Relaxed surfaces of AlF5Ag2 (Immm)

Miller indices refer to the conventional cell with roughly a = 3.7 Å, b = 5.6 Å, c = 9.8 Å. A slab's termination, or an adsorbate's site, needn't be the most stable one. Unless it was free, the lattice is the bulk crystal's, which may come from another functional.

A (001) slab (4 Ag, 2 Al and 10 F atoms), relaxed in r2SCAN+rVV10:
16
Lattice="3.6825 0 0 0 5.6011 0 0 0 22.1827" pbc="T T F"
F 1.841 1.497 7.295
F 1.841 4.105 7.295
Ag 0 0 7.396
F 0 2.801 8.546
Al 1.841 2.801 8.512
F 1.841 1.54 9.821
F 1.841 4.062 9.821
Ag 0 0 10.219
Ag 1.841 2.801 11.964
F 0 1.261 12.362
F 0 4.34 12.362
F 1.841 0 13.637
Al 0 0 13.671
Ag 1.841 2.801 14.787
F 0 1.304 14.887
F 0 4.297 14.887

A (001) slab with CO added as an adsorbate (8 Ag, 4 Al, 1 C, 20 F and 1 O atoms), relaxed in r2SCAN+rVV10 with the first 16 atoms held:
34
Lattice="3.6825 5.6011 0 -3.6825 5.6011 0 0 0 22.1827" pbc="T T F"
F -1.841 4.105 6.045
F 1.841 4.105 6.045
F -1.841 7.098 6.045
F 1.841 7.098 6.045
Ag 0 0 6.146
Ag 0 5.601 6.146
Al -1.841 2.801 7.262
F 0 2.801 7.296
Al 1.841 2.801 7.262
F 0 8.402 7.296
F -1.841 4.062 8.571
F 1.841 4.062 8.571
F -1.841 7.141 8.571
F 1.841 7.141 8.571
Ag 0 0 8.969
Ag 0 5.601 8.969
Ag 1.827 8.335 10.68
Ag 1.826 2.948 10.818
F 0.086 1.304 11.065
F -0.117 6.906 11.066
F -0.138 4.377 11.155
F 0.106 9.978 11.153
F 1.824 5.631 12.159
Al -0.027 0.089 12.394
Al -0.007 5.691 12.396
F -1.858 5.702 12.577
Ag -1.858 3.045 13.458
F -0.186 1.404 13.569
F 0.148 7.005 13.573
F 0.097 4.427 13.664
F -0.132 10.026 13.661
Ag 1.826 2.957 14.151
C -1.891 6.993 15.53
O -1.912 5.938 15.927

A (001) slab with CO added as an adsorbate (8 Ag, 4 Al, 1 C, 20 F and 1 O atoms), relaxed in r2SCAN+rVV10 with the first 16 atoms held:
34
Lattice="3.6825 5.6011 0 -3.6825 5.6011 0 0 0 22.1827" pbc="T T F"
F -1.841 4.105 6.045
F 1.841 4.105 6.045
F -1.841 7.098 6.045
F 1.841 7.098 6.045
Ag 0 0 6.146
Ag 0 5.601 6.146
Al -1.841 2.801 7.262
F 0 2.801 7.296
Al 1.841 2.801 7.262
F 0 8.402 7.296
F -1.841 4.062 8.571
F 1.841 4.062 8.571
F -1.841 7.141 8.571
F 1.841 7.141 8.571
Ag 0 0 8.969
Ag 0 5.601 8.969
Ag 1.832 2.803 10.676
Ag 1.832 8.401 10.807
F -0.001 1.268 11.11
F -0.004 4.335 11.113
F -0.018 6.863 11.1
F -0.016 9.942 11.103
F -1.853 5.584 12.381
Al -0.012 5.605 12.405
F 1.83 5.622 12.377
Al 3.67 5.602 12.405
Ag 1.791 2.803 13.468
F 0.001 1.279 13.638
F 0.003 4.33 13.642
F -0.026 6.929 13.613
F -0.029 9.882 13.616
Ag 1.717 8.411 14.119
C -0.848 2.788 15.897
O 0.113 2.775 16.489

A (001) slab (8 Ag, 4 Al and 20 F atoms), relaxed in r2SCAN+rVV10 with the first 16 atoms held:
32
Lattice="3.6825 5.6011 0 -3.6825 5.6011 0 0 0 22.1827" pbc="T T F"
F -1.841 4.105 6.045
F 1.841 4.105 6.045
F -1.841 7.098 6.045
F 1.841 7.098 6.045
Ag 0 0 6.146
Ag 0 5.601 6.146
Al -1.841 2.801 7.262
F 0 2.801 7.296
Al 1.841 2.801 7.262
F 0 8.402 7.296
F -1.841 4.062 8.571
F 1.841 4.062 8.571
F -1.841 7.141 8.571
F 1.841 7.141 8.571
Ag 0 0 8.969
Ag 0 5.601 8.969
Ag -1.845 2.825 10.717
Ag 1.838 2.799 10.723
F -0.015 1.272 11.098
F 0.007 4.353 11.134
F 0.007 6.873 11.098
F -0.015 9.954 11.133
Al -0.003 0.03 12.426
F -1.845 5.634 12.379
Al -0.005 5.631 12.425
F 1.837 5.631 12.419
Ag -1.845 2.831 13.543
Ag 1.837 2.865 13.539
F 0.007 1.351 13.622
F -0.015 6.953 13.621
F -0.016 4.343 13.657
F 0.008 9.944 13.657

A (001) slab (8 Ag, 4 Al and 20 F atoms), relaxed in HSE06+D4 with the first 16 atoms held:
32
Lattice="3.6825 5.6011 0 -3.6825 5.6011 0 0 0 22.1827" pbc="T T F"
F -1.841 4.105 6.045
F 1.841 4.105 6.045
F -1.841 7.098 6.045
F 1.841 7.098 6.045
Ag 0 0 6.146
Ag 0 5.601 6.146
Al -1.841 2.801 7.262
F 0 2.801 7.296
Al 1.841 2.801 7.262
F 0 8.402 7.296
F -1.841 4.062 8.571
F 1.841 4.062 8.571
F -1.841 7.141 8.571
F 1.841 7.141 8.571
Ag 0 0 8.969
Ag 0 5.601 8.969
Ag -1.841 2.801 10.758
Ag 1.841 2.801 10.758
F 0 1.256 11.182
F 0 4.346 11.182
F 0 6.857 11.182
F 0 9.947 11.182
Al 0 0 12.484
F -1.841 5.601 12.461
Al 0 5.601 12.484
F 1.841 5.601 12.461
F 0 1.29 13.715
Ag -1.841 2.801 13.746
Ag 1.841 2.801 13.746
F 0 4.311 13.715
F 0 6.891 13.715
F 0 9.912 13.715

A (001) slab with CO added as an adsorbate (8 Ag, 4 Al, 1 C, 20 F and 1 O atoms), relaxed in HSE06+D4 with the first 16 atoms held:
34
Lattice="3.6825 5.6011 0 -3.6825 5.6011 0 0 0 22.1827" pbc="T T F"
F -1.841 4.105 6.045
F 1.841 4.105 6.045
F -1.841 7.098 6.045
F 1.841 7.098 6.045
Ag 0 0 6.146
Ag 0 5.601 6.146
Al -1.841 2.801 7.262
F 0 2.801 7.296
Al 1.841 2.801 7.262
F 0 8.402 7.296
F -1.841 4.062 8.571
F 1.841 4.062 8.571
F -1.841 7.141 8.571
F 1.841 7.141 8.571
Ag 0 0 8.969
Ag 0 5.601 8.969
Ag 1.834 8.366 10.724
Ag 1.835 2.883 10.809
F 0.055 1.27 11.144
F -0.069 6.871 11.145
F -0.085 4.36 11.237
F 0.072 9.961 11.236
F 1.834 5.626 12.327
Al -0.013 0.065 12.479
Al -0.001 5.666 12.481
F -1.848 5.652 12.6
Ag -1.848 2.957 13.642
F -0.108 1.374 13.669
F 0.093 6.975 13.669
F 0.078 4.411 13.768
F -0.093 10.012 13.767
Ag 1.836 3.035 14.413
C -1.863 7.008 15.744
O -1.872 5.987 16.205

A (001) slab with CO added as an adsorbate (8 Ag, 4 Al, 1 C, 20 F and 1 O atoms), relaxed in HSE06+D4 with the first 16 atoms held:
34
Lattice="3.6825 5.6011 0 -3.6825 5.6011 0 0 0 22.1827" pbc="T T F"
F -1.841 4.105 6.045
F 1.841 4.105 6.045
F -1.841 7.098 6.045
F 1.841 7.098 6.045
Ag 0 0 6.146
Ag 0 5.601 6.146
Al -1.841 2.801 7.262
F 0 2.801 7.296
Al 1.841 2.801 7.262
F 0 8.402 7.296
F -1.841 4.062 8.571
F 1.841 4.062 8.571
F -1.841 7.141 8.571
F 1.841 7.141 8.571
Ag 0 0 8.969
Ag 0 5.601 8.969
Ag 1.842 2.801 10.719
Ag 1.84 8.402 10.803
F 0.006 1.261 11.192
F 0.005 4.341 11.195
F -0.01 6.849 11.175
F -0.01 9.956 11.178
F -1.845 5.601 12.469
Al -0.005 5.605 12.486
F 1.837 5.604 12.468
Al 3.678 5.601 12.486
Ag 1.774 2.804 13.614
F -0.005 1.262 13.735
F -0.005 4.345 13.738
F -0.008 6.935 13.695
F -0.008 9.875 13.698
Ag 1.646 8.408 14.432
C -0.798 2.786 16.112
O 0.072 2.772 16.82
